Relaxed structures from a DFT study of interstitial H near the interface of amorphous Al2O3 on amorphous InGaZnO4

They can include metastable forms and reference structures, such as a clean host or a free molecule. Learned potentials proposed many of the starting structures, and made any amorphous part.

A periodic cell (Al52Ga20HIn20O158Zn20, charge -1), relaxed in r2SCAN:
271
Lattice="11 0 0 0 11 0 0 0 25.6374" pbc="T T T"
O 7.583 9.493 0.151
O 0.305 9.949 0.202
Ga 8.313 3.758 0.297
In 2.636 3.826 0.529
O 5.707 7.176 0.627
Zn 3.6 0.474 0.68
Zn 7.027 0.258 0.777
O 9.032 5.338 1.039
In 9.408 9.127 1.018
O 5.787 3.208 1.138
Ga 5.685 5.28 1.056
In 3.586 7.512 1.083
O 1.396 7.742 1.103
O 3.826 5.377 1.227
In 10.938 6.241 1.27
O 9.08 2.687 1.599
O 3.317 9.768 1.58
O 0.368 0.994 1.714
O 3.132 2.118 1.668
Zn 10.972 2.928 1.73
Zn 1.44 9.659 1.863
O 1.014 4.528 1.989
O 5.739 0.272 2.32
O 8.705 10.674 2.349
O 9.578 7.585 2.506
Ga 5.672 2.105 2.551
O 6.381 5.524 2.821
Zn 8.404 5.814 2.925
Ga 10.289 0.326 3.048
O 4.26 7.66 3.09
Ga 2.775 2.006 3.466
Zn 8.765 2.882 3.514
O 0.314 9.741 3.459
In 4.208 9.857 3.513
O 0.952 6.696 3.596
O 7.071 2.09 3.767
O 4.513 2.693 3.901
Ga 1.293 4.86 3.904
Zn 4.966 4.706 3.977
Ga 10.652 7.99 3.976
O 1.377 2.974 4.109
In 7.316 10.931 4.125
O 2.831 0.343 4.176
O 9.358 4.564 4.19
Zn 2.803 7.089 4.252
In 6.01 7.316 4.308
O 9.991 1.468 4.444
O 3.14 5.147 4.512
O 5.975 9.384 4.458
O 7.923 6.889 4.973
Zn 1.511 10.16 5.044
O 2.878 8.804 5.098
O 8.741 10.041 5.409
Ga 5.67 2.445 5.497
O 6.16 4.243 5.499
Zn 0.088 2.977 5.631
O 0.836 4.93 5.84
O 10.651 8.135 5.769
O 6.526 0.901 5.917
In 8.294 4.978 5.942
O 4.981 6.8 6.105
In 9.723 0.549 6.438
In 2.77 4.164 6.458
O 4.098 2.401 6.589
In 8.634 8.242 6.584
O 0.784 10.771 6.737
Zn 0.265 6.536 6.751
In 3.824 8.297 6.926
O 9.685 2.657 6.986
Zn 2.696 0.963 7.066
O 1.466 2.573 7.112
O 4.085 10.414 7.292
Zn 5.655 5.42 7.363
O 9.387 6.304 7.377
O 1.708 7.688 7.62
In 6.297 10.831 7.655
O 7.395 4.443 7.771
O 6.99 8.825 7.778
Ga 0.775 9.308 7.9
O 8.388 0.423 8.094
O 4.002 4.556 8.097
In 8.048 2.557 8.473
O 6.035 1.875 8.623
Ga 4.378 2.72 8.552
O 10.075 9.047 8.629
In 0.214 3.06 8.768
Zn 8.499 5.525 9.009
O 4.155 8.339 9.041
O 3.26 1.201 9.102
Ga 3.817 10.241 9.204
O 5.934 6.131 9.261
O 1.907 9.784 9.359
O 10.875 1.164 9.597
O 9.393 3.81 9.618
Zn 2.239 7.627 9.587
In 6.282 8.169 9.648
O 5.618 10.412 9.838
In 9.303 10.887 9.932
O 1.703 3.88 9.972
Zn 1.58 0.54 10.118
Ga 9.974 7.891 10.142
O 8.31 7.057 10.239
Ga 4.675 5.277 10.279
O 4.55 3.4 10.387
O 0.492 6.934 10.396
Zn 6.071 1.293 10.545
O 8.025 1.48 10.571
O 3.193 6.4 10.752
Ga 2.879 2.983 11.164
O 9.774 9.367 11.309
In 9.182 2.83 11.64
In 1.248 5.331 11.562
O 2.171 1.389 11.715
O 3.372 9.339 11.827
Zn 7.515 6.239 11.937
O 5.432 5.909 11.989
Ga 4.221 7.491 11.964
O 5.886 8.476 11.969
O 10.948 3.691 12.148
O 5.21 1.217 12.251
Zn 5.018 10.317 12.318
O 8.137 4.503 12.404
O 2.838 4.21 12.515
O 10.129 1.133 12.813
Ga 0.956 1.286 13.075
Ga 9.796 8.898 13.087
O 8.303 7.709 13.222
Ga 2.287 9.111 13.316
Zn 4.36 4.878 13.391
O 0.558 8.252 13.429
O 3.266 7.334 13.508
Ga 5.925 2.025 13.694
O 0.634 5.56 13.668
Ga 6.693 8.424 13.749
O 7.774 2.175 13.832
Al 10.998 3.965 13.889
O 1.521 10.751 13.922
O 5.868 3.834 14.022
Al 7.76 4.037 14.059
O 6.269 10.179 14.059
O 0.998 2.596 14.353
Al 0.676 6.951 14.647
O 9.492 9.906 14.578
In 9.306 1.036 14.788
O 9.485 3.846 14.845
O 7.475 5.55 15.047
O 3.111 9.22 15.108
O 5.748 7.593 15.222
O 4.138 5.684 15.343
Al 3.661 7.497 15.315
O 5.32 1.43 15.386
O 10.228 7.208 15.602
Al 1.945 10.428 15.65
Al 6.197 10.911 15.657
Al 5.835 5.668 15.818
O 1.992 6.76 15.761
O 3.076 3.389 15.853
Al 8.667 6.461 16.032
Al 9.84 8.947 16.032
Al 1.403 2.523 16.108
Al 2.502 5.048 16.115
O 7.839 0.271 16.231
O 2.238 0.99 16.312
Al 4.602 2.74 16.414
O 0.712 4.256 16.399
O 8.207 8.211 16.365
O 0.465 9.654 16.379
O 10.539 1.861 16.456
Al 9.846 3.565 16.673
O 5.745 4.081 16.781
O 5.545 9.741 16.793
Al 6.522 8.199 16.92
O 8.075 2.785 17.221
O 8.926 5.128 17.203
O 3.984 7.661 17.303
O 6.643 6.374 17.37
Al 7.284 4.299 17.614
O 2.737 10.154 17.708
Al 7.91 1.132 17.77
Al 4.205 9.308 17.845
O 4.299 1.908 17.93
O 2.613 5.213 17.888
O 1.546 2.532 18.111
Al 0.987 9.565 18.087
Al 2.636 1.034 18.151
Al 2.762 6.879 18.347
O 10.284 3.474 18.525
Al 1.125 4.317 18.47
O 1.387 7.931 18.554
O 10.199 9.071 18.585
O 6.496 0.519 18.651
Al 10.891 1.776 18.674
O 6.761 8.492 18.707
O 9.328 0.794 18.762
O 0.094 5.742 18.829
O 0.865 0.176 18.85
Al 7.207 6.776 19.136
Al 9.455 5.027 19.201
O 7.463 4.718 19.328
Al 10.704 7.416 19.262
O 8.941 6.818 19.362
Al 5.122 1.492 19.465
O 4.567 9.333 19.637
Al 9.493 10.286 19.664
Al 6.398 9.953 19.785
O 3.345 0.87 19.899
O 3.435 6.763 19.987
O 1.818 4.291 20.309
O 5.943 6.378 20.331
O 5.988 2.784 20.444
O 0.436 1.883 20.471
O 8.004 10.16 20.517
Al 0.985 0.175 20.728
Al 6.152 4.612 20.762
Al 4.853 7.754 20.752
O 5.58 0.333 20.88
O 9.764 4.695 20.938
O 2.08 9.737 20.851
O 0.179 7.416 20.983
Al 3.769 10.455 20.954
Al 2.934 5.459 21.05
O 10.453 10.351 21.1
Al 1.321 3.002 21.416
O 6.217 8.758 21.469
O 4.373 4.553 21.598
Al 6.598 1.637 21.799
Al 0.072 5.738 21.783
Al 1.692 8.16 21.779
O 3.626 8.244 22.02
Al 7.609 9.596 22.142
O 8.265 2.313 22.224
O 7.191 4.838 22.281
O 1.85 6.233 22.251
O 2.708 2.447 22.449
Al 8.854 4.141 22.354
O 1.029 0.44 22.545
O 0.455 3.944 22.602
O 3.887 10.925 22.765
Al 4.159 3.35 22.882
Al 10.629 10.24 22.884
O 7.014 0.092 23.01
O 9.082 9.067 22.998
O 5.628 2.389 23.108
O 9.845 5.927 23.101
Al 2.495 0.864 23.302
O 0.782 8.847 23.266
O 5.038 6.404 23.566
Al 4.163 7.876 23.635
Al 6.597 5.741 23.699
Al 9.305 7.446 23.766
Al 5.372 10.805 23.751
Al 8.674 1.684 23.855
O 10.022 0.563 24.182
O 9.313 3.518 24.163
O 7.597 7.151 24.172
O 5.361 9.096 24.241
Al 0.073 3.904 24.272
H 1.516 5.745 24.262
O 4.056 3.447 24.646
O 2.817 7.974 24.737
O 2.169 0.608 24.973
Al 5.714 2.606 25.01
O 1.114 5.212 24.98
Al 1.057 8.44 25.013
O 6.719 4.598 25.087
O 5.209 0.793 25.213
O 7.507 1.948 25.178
O 10.299 7.668 25.223
Al 6.575 8.212 25.19
O 0.637 2.676 25.375
Al 0.462 0.795 25.511

A periodic cell (Al52Ga20HIn20O158Zn20, charge -1), relaxed in r2SCAN:
271
Lattice="11 0 0 0 11 0 0 0 25.6374" pbc="T T T"
O 7.609 9.498 0.206
O 0.299 9.908 0.183
Ga 8.305 3.739 0.318
In 2.543 3.929 0.5
O 5.649 7.131 0.501
Zn 3.578 0.528 0.703
Zn 7.14 0.296 0.826
Ga 5.668 5.266 1.087
O 8.954 5.33 1.056
In 3.548 7.503 1.1
O 1.38 7.715 1.097
In 9.447 9.082 1.055
O 5.827 3.222 1.151
In 10.945 6.128 1.179
O 3.815 5.379 1.273
O 3.08 2.195 1.633
O 9.082 2.646 1.591
O 3.339 9.778 1.561
O 0.39 0.943 1.708
Zn 10.986 2.869 1.658
Zn 1.458 9.655 1.835
O 0.941 4.457 2.142
O 5.793 0.294 2.311
O 8.739 10.662 2.362
O 9.635 7.532 2.512
Ga 5.755 2.12 2.571
O 6.38 5.552 2.827
Zn 8.427 5.821 2.95
Ga 10.329 0.301 3.066
O 4.298 7.679 3.074
Ga 2.812 2.03 3.44
Zn 8.841 2.882 3.515
O 0.352 9.72 3.457
In 4.246 9.868 3.486
O 1.045 6.712 3.646
O 7.144 2.094 3.783
O 4.562 2.69 3.886
Zn 4.98 4.711 3.993
Ga 1.313 4.869 3.963
Ga 10.718 7.961 3.971
O 2.855 0.343 4.1
In 7.347 10.938 4.139
O 9.373 4.567 4.213
O 1.561 3 4.315
Zn 2.865 7.109 4.284
In 6.029 7.326 4.319
O 10.072 1.474 4.445
O 6.008 9.392 4.439
O 3.182 5.18 4.555
O 7.939 6.884 4.976
Zn 1.562 10.182 5.027
O 2.938 8.836 5.109
O 8.769 10.06 5.419
Ga 5.672 2.442 5.514
O 6.168 4.237 5.512
Zn 0.11 2.975 5.664
O 10.66 8.134 5.767
O 6.524 0.896 5.916
O 0.836 4.937 5.883
In 8.308 4.974 5.956
O 5.019 6.826 6.123
In 2.77 4.118 6.434
In 9.753 0.559 6.451
O 4.096 2.373 6.591
In 8.649 8.247 6.575
O 0.821 10.773 6.729
Zn 0.274 6.548 6.767
In 3.848 8.31 6.944
O 9.679 2.666 6.984
Zn 2.686 0.955 7.104
O 1.466 2.567 7.177
O 4.103 10.422 7.322
Zn 5.656 5.415 7.362
O 9.391 6.315 7.39
O 1.729 7.696 7.624
In 6.306 10.839 7.664
O 7.401 4.447 7.78
O 7.006 8.837 7.78
Ga 0.792 9.311 7.896
O 8.399 0.431 8.099
O 4.005 4.545 8.081
In 8.055 2.562 8.476
O 6.04 1.878 8.621
Ga 4.38 2.722 8.551
O 10.094 9.057 8.634
In 0.217 3.08 8.799
Zn 8.497 5.537 9.013
O 3.272 1.208 9.129
O 4.17 8.344 9.062
Ga 3.829 10.244 9.231
O 5.943 6.132 9.263
O 1.916 9.792 9.363
O 10.868 1.181 9.625
O 9.394 3.823 9.626
Zn 2.248 7.631 9.591
In 6.301 8.172 9.647
O 5.625 10.421 9.874
In 9.3 10.891 9.941
O 1.715 3.893 9.991
Zn 1.577 0.546 10.117
Ga 9.987 7.9 10.144
O 8.319 7.066 10.248
Ga 4.685 5.28 10.278
O 4.563 3.405 10.39
O 0.504 6.943 10.409
Zn 6.07 1.32 10.548
O 8.024 1.493 10.576
O 3.202 6.399 10.756
Ga 2.892 2.981 11.166
O 9.778 9.37 11.32
In 9.185 2.841 11.636
In 1.267 5.341 11.573
O 2.171 1.392 11.717
O 3.383 9.341 11.821
Zn 7.52 6.242 11.936
O 5.438 5.911 11.993
Ga 4.229 7.494 11.963
O 5.896 8.472 11.978
O 10.942 3.719 12.151
O 5.208 1.226 12.257
Zn 5.043 10.32 12.282
O 8.128 4.503 12.409
O 2.845 4.202 12.524
O 10.125 1.144 12.811
Ga 0.952 1.292 13.067
Ga 9.799 8.895 13.095
O 8.311 7.7 13.241
Ga 2.292 9.117 13.304
Zn 4.369 4.876 13.381
O 0.563 8.253 13.433
O 3.264 7.34 13.506
Ga 5.925 2.028 13.699
O 0.67 5.559 13.696
Ga 6.699 8.425 13.749
O 7.773 2.179 13.851
Al 0 3.975 13.89
O 1.513 10.752 13.909
O 5.867 3.837 14.038
Al 7.761 4.037 14.063
O 6.284 10.181 14.057
O 0.991 2.599 14.349
O 9.49 9.901 14.589
Al 0.686 6.963 14.656
In 9.306 1.029 14.782
O 9.488 3.869 14.845
O 7.471 5.545 15.061
O 3.111 9.228 15.105
O 5.745 7.59 15.222
O 4.129 5.685 15.336
Al 3.664 7.504 15.306
O 5.32 1.429 15.39
O 10.236 7.215 15.613
Al 1.935 10.432 15.631
Al 6.205 10.914 15.651
O 3.068 3.385 15.846
Al 5.825 5.659 15.812
O 1.996 6.774 15.783
Al 8.678 6.459 16.02
Al 1.394 2.518 16.101
Al 2.498 5.045 16.098
Al 9.833 8.951 16.054
O 7.842 0.27 16.235
O 2.234 0.987 16.303
O 10.53 1.861 16.442
Al 4.596 2.74 16.407
O 0.709 4.255 16.405
O 8.199 8.198 16.369
O 0.468 9.656 16.373
Al 9.843 3.566 16.666
O 5.736 4.08 16.785
O 5.55 9.747 16.791
Al 6.509 8.19 16.91
O 8.074 2.798 17.209
O 8.933 5.136 17.205
O 3.986 7.676 17.284
O 6.626 6.361 17.382
Al 7.284 4.316 17.598
O 2.729 10.162 17.715
Al 7.909 1.147 17.761
Al 4.199 9.322 17.825
O 4.284 1.916 17.926
O 2.611 5.209 17.872
Al 2.628 1.036 18.143
O 1.532 2.518 18.103
Al 0.983 9.57 18.079
Al 2.747 6.884 18.297
O 10.283 3.474 18.521
Al 1.128 4.306 18.454
O 10.178 9.072 18.549
O 6.49 0.552 18.648
O 1.378 7.939 18.562
Al 10.885 1.777 18.689
O 6.739 8.491 18.704
O 9.32 0.802 18.761
O 0.85 0.17 18.86
O 0.113 5.739 18.855
Al 7.204 6.785 19.124
Al 9.466 5.023 19.196
O 7.474 4.7 19.325
O 8.934 6.81 19.341
Al 10.687 7.42 19.254
Al 5.103 1.514 19.462
O 4.559 9.354 19.62
Al 9.488 10.285 19.649
Al 6.389 9.976 19.764
O 3.331 0.883 19.895
O 3.47 6.746 19.919
O 1.865 4.22 20.273
O 5.953 6.369 20.345
O 0.419 1.879 20.486
O 5.919 2.828 20.473
O 7.993 10.164 20.498
Al 0.972 0.168 20.735
Al 6.228 4.617 20.74
Al 4.847 7.77 20.69
O 5.57 0.357 20.867
O 9.769 4.69 20.932
O 2.086 9.733 20.857
Al 3.765 10.475 20.939
Al 2.89 5.465 20.974
O 0.091 7.464 20.984
O 10.442 10.336 21.089
Al 1.294 3.009 21.433
O 6.199 8.763 21.447
Al 6.586 1.644 21.814
O 4.317 4.667 21.762
Al 0.04 5.774 21.797
Al 1.649 8.152 21.756
O 3.633 8.187 21.996
O 1.817 6.271 22.116
Al 7.586 9.608 22.123
O 8.247 2.333 22.227
O 7.195 4.851 22.29
Al 8.887 4.165 22.378
O 1.012 0.409 22.548
O 2.683 2.41 22.452
O 0.456 3.985 22.619
H 4.612 5.786 22.819
O 3.885 10.893 22.762
Al 4.112 3.309 22.913
Al 10.604 10.22 22.88
O 6.989 0.098 22.99
O 9.051 9.071 22.981
O 5.597 2.378 23.114
O 9.759 5.938 23.067
Al 2.478 0.82 23.306
O 0.757 8.814 23.257
O 5.049 6.403 23.479
Al 4.149 7.989 23.632
Al 6.693 5.733 23.74
Al 9.292 7.468 23.753
Al 5.372 10.84 23.765
Al 8.701 1.714 23.857
O 9.992 0.526 24.162
O 9.318 3.53 24.164
O 7.571 7.189 24.173
O 5.403 9.107 24.223
Al 0.105 3.932 24.318
O 4.05 3.49 24.661
O 2.839 8.015 24.739
O 2.171 0.548 24.969
Al 5.699 2.614 25.027
Al 1.043 8.371 25.002
O 6.699 4.587 25.075
O 5.185 0.818 25.218
O 7.507 1.947 25.17
O 0.984 5.161 25.186
O 10.265 7.654 25.212
Al 6.594 8.254 25.235
O 0.582 2.573 25.324
Al 0.457 0.742 25.491

A periodic cell (Al52Ga20HIn20O158Zn20, charge +1), relaxed in r2SCAN:
271
Lattice="11 0 0 0 11 0 0 0 25.6374" pbc="T T T"
O 7.581 9.471 0.209
O 0.281 9.913 0.239
Ga 8.288 3.744 0.318
In 2.572 3.908 0.496
O 5.683 7.167 0.62
Zn 6.951 0.24 0.701
Zn 3.556 0.513 0.68
Ga 5.68 5.284 1.074
O 8.986 5.325 1.063
In 10.963 6.134 1.136
In 3.564 7.494 1.092
O 1.383 7.717 1.126
In 9.412 9.078 1.057
O 5.825 3.218 1.169
O 3.825 5.368 1.292
O 3.086 2.174 1.636
O 9.072 2.664 1.615
O 3.338 9.776 1.573
O 0.395 0.958 1.75
Zn 10.972 2.881 1.681
Zn 1.464 9.642 1.859
O 0.947 4.473 2.128
O 5.793 0.269 2.333
O 8.776 10.595 2.444
O 9.644 7.524 2.518
Ga 5.769 2.1 2.567
O 6.395 5.546 2.847
Zn 8.448 5.801 2.934
Ga 10.348 0.286 3.094
O 4.296 7.675 3.089
Ga 2.823 2.01 3.435
Zn 8.828 2.867 3.523
O 0.382 9.712 3.491
In 4.263 9.86 3.481
O 1.058 6.704 3.682
O 7.141 2.065 3.803
O 4.573 2.668 3.888
Ga 1.338 4.864 3.948
Zn 4.992 4.68 3.972
Ga 10.73 7.956 3.964
O 2.877 0.333 4.12
In 7.365 10.91 4.133
O 9.347 4.55 4.242
O 1.573 2.993 4.306
Zn 2.876 7.098 4.289
In 6.031 7.31 4.298
O 10.08 1.459 4.479
O 3.201 5.162 4.549
O 6.018 9.375 4.451
O 7.925 6.891 5.001
Zn 1.588 10.172 5.038
O 2.952 8.823 5.12
Ga 5.692 2.414 5.504
O 6.173 4.216 5.515
O 8.764 10.056 5.469
Zn 0.111 2.964 5.659
O 10.649 8.112 5.76
O 6.563 0.882 5.931
O 0.85 4.913 5.88
In 8.276 4.985 5.958
O 5.033 6.816 6.119
In 2.782 4.065 6.395
In 9.759 0.549 6.476
O 4.118 2.334 6.585
In 8.663 8.236 6.593
Zn 0.283 6.533 6.739
O 0.817 10.751 6.723
In 3.868 8.298 6.937
O 9.701 2.637 7.007
Zn 2.711 0.94 7.114
O 1.475 2.535 7.166
O 4.116 10.405 7.307
Zn 5.642 5.401 7.375
O 9.4 6.297 7.386
O 1.734 7.69 7.607
In 6.334 10.818 7.662
O 7.409 4.441 7.785
O 7.023 8.808 7.789
Ga 0.804 9.302 7.897
O 3.992 4.519 8.029
O 8.418 0.415 8.124
In 8.067 2.555 8.489
Ga 4.399 2.722 8.549
O 6.061 1.878 8.628
O 10.101 9.045 8.606
In 0.236 3.049 8.805
Zn 8.519 5.518 9.021
O 4.179 8.332 9.046
O 3.309 1.182 9.129
Ga 3.855 10.23 9.216
O 5.923 6.118 9.269
O 1.936 9.774 9.351
O 10.937 1.113 9.534
O 9.413 3.801 9.625
Zn 2.253 7.614 9.576
In 6.293 8.153 9.654
O 5.68 10.393 9.801
O 1.715 3.892 9.982
In 9.343 10.914 9.961
Zn 1.626 0.518 10.145
Ga 9.984 7.895 10.12
O 8.314 7.069 10.221
Ga 4.697 5.288 10.344
O 4.556 3.421 10.371
O 0.492 6.928 10.366
Zn 6.097 1.268 10.537
O 8.051 1.487 10.573
O 3.203 6.419 10.763
Ga 2.897 2.995 11.171
O 9.769 9.37 11.283
In 1.256 5.343 11.567
O 2.179 1.407 11.72
In 9.164 2.842 11.69
O 3.387 9.376 11.826
O 5.439 5.936 12.018
Zn 7.526 6.279 11.957
Ga 4.226 7.519 11.976
O 5.899 8.492 11.952
O 5.229 1.229 12.228
O 10.939 3.714 12.15
O 8.134 4.54 12.396
Zn 5.013 10.335 12.376
O 2.863 4.234 12.505
O 10.142 1.129 12.787
Ga 0.964 1.302 13.082
Ga 9.809 8.923 13.074
O 8.309 7.745 13.203
Ga 2.296 9.143 13.323
Zn 4.357 4.898 13.435
O 0.566 8.274 13.403
O 3.267 7.372 13.513
Ga 5.947 2.044 13.671
O 0.656 5.582 13.656
O 7.803 2.207 13.777
Ga 6.701 8.445 13.755
Al 0.001 3.997 13.894
O 1.526 10.772 13.932
O 5.878 3.845 14.013
Al 7.757 4.078 14.057
O 6.261 10.198 14.055
O 0.992 2.619 14.347
Al 0.689 6.976 14.632
O 9.498 9.934 14.556
In 9.314 1.063 14.78
O 9.481 3.877 14.84
O 7.476 5.595 15.038
O 3.123 9.252 15.113
O 5.76 7.632 15.229
O 4.149 5.723 15.349
Al 3.663 7.531 15.327
O 5.33 1.46 15.357
O 10.229 7.234 15.566
Al 1.957 10.456 15.669
Al 6.191 10.939 15.657
O 3.083 3.43 15.834
Al 5.846 5.729 15.838
O 1.994 6.79 15.763
Al 8.675 6.493 16.03
Al 9.853 8.971 16.003
Al 1.412 2.558 16.1
Al 2.505 5.082 16.124
O 7.838 0.307 16.21
O 2.248 1.03 16.303
Al 4.621 2.786 16.382
O 0.714 4.287 16.386
O 8.228 8.249 16.371
O 0.463 9.678 16.388
O 10.539 1.888 16.453
Al 9.841 3.595 16.669
O 5.758 4.129 16.769
O 5.551 9.768 16.804
Al 6.548 8.242 16.941
O 8.078 2.814 17.221
O 8.928 5.164 17.203
O 3.985 7.683 17.318
O 6.663 6.422 17.382
Al 7.291 4.332 17.614
O 2.74 10.192 17.695
Al 7.92 1.155 17.759
Al 4.202 9.335 17.849
O 4.332 1.954 17.896
O 2.607 5.233 17.904
Al 2.66 1.086 18.134
O 1.552 2.568 18.108
Al 0.988 9.595 18.097
Al 2.77 6.898 18.367
O 10.287 3.502 18.513
Al 1.101 4.342 18.455
O 6.51 0.54 18.645
O 1.418 7.973 18.59
O 10.229 9.075 18.636
Al 10.889 1.795 18.651
O 6.784 8.528 18.726
O 9.331 0.796 18.755
O 0.085 5.772 18.807
O 0.873 0.21 18.851
Al 9.454 5.055 19.206
Al 7.229 6.812 19.165
O 7.476 4.763 19.326
Al 10.749 7.43 19.303
Al 5.158 1.546 19.435
O 8.967 6.853 19.445
O 4.559 9.359 19.648
Al 9.479 10.292 19.673
Al 6.397 9.985 19.785
O 3.383 0.957 19.865
O 3.422 6.753 20.021
O 5.941 6.403 20.344
O 6.04 2.805 20.437
O 1.741 4.339 20.362
O 0.403 1.915 20.46
O 7.995 10.18 20.542
Al 0.948 0.225 20.725
Al 6.187 4.629 20.763
Al 4.834 7.773 20.775
O 2.117 9.855 20.849
O 5.583 0.368 20.872
O 9.764 4.676 20.932
Al 3.808 10.573 20.923
Al 2.987 5.397 21.023
O 0.398 7.315 21.017
O 10.466 10.313 21.101
Al 1.269 3.004 21.452
O 6.174 8.785 21.5
O 4.399 4.516 21.589
Al 6.616 1.654 21.807
Al 0.061 5.661 21.801
Al 1.708 8.361 21.771
O 3.549 8.208 22.044
Al 7.584 9.605 22.159
O 8.278 2.32 22.254
O 7.198 4.844 22.293
Al 8.868 4.149 22.382
O 1.93 6.01 22.419
O 0.978 0.49 22.545
O 2.678 2.465 22.467
O 0.373 3.91 22.646
O 3.871 10.952 22.753
Al 4.157 3.332 22.891
Al 10.592 10.262 22.899
O 6.994 0.098 23.022
O 9.067 9.064 22.995
O 5.623 2.378 23.118
O 9.817 5.943 23.068
Al 2.459 0.866 23.305
O 0.788 8.889 23.272
H 2.042 5.789 23.362
O 5.019 6.421 23.541
Al 6.576 5.744 23.701
Al 4.158 7.901 23.653
Al 5.351 10.833 23.748
Al 9.277 7.444 23.762
Al 8.683 1.703 23.887
O 9.989 0.528 24.207
O 9.293 3.533 24.215
O 7.576 7.152 24.185
O 5.352 9.12 24.259
Al 0.074 3.905 24.35
O 4.049 3.465 24.655
O 2.81 7.975 24.75
O 2.145 0.539 24.966
Al 5.707 2.637 25.023
Al 1.044 8.408 25.024
O 6.682 4.593 25.088
O 1.043 5.156 25.12
O 5.191 0.808 25.23
O 7.492 1.942 25.194
O 10.281 7.661 25.212
Al 6.563 8.215 25.204
O 0.585 2.581 25.374
Al 0.444 0.746 25.526
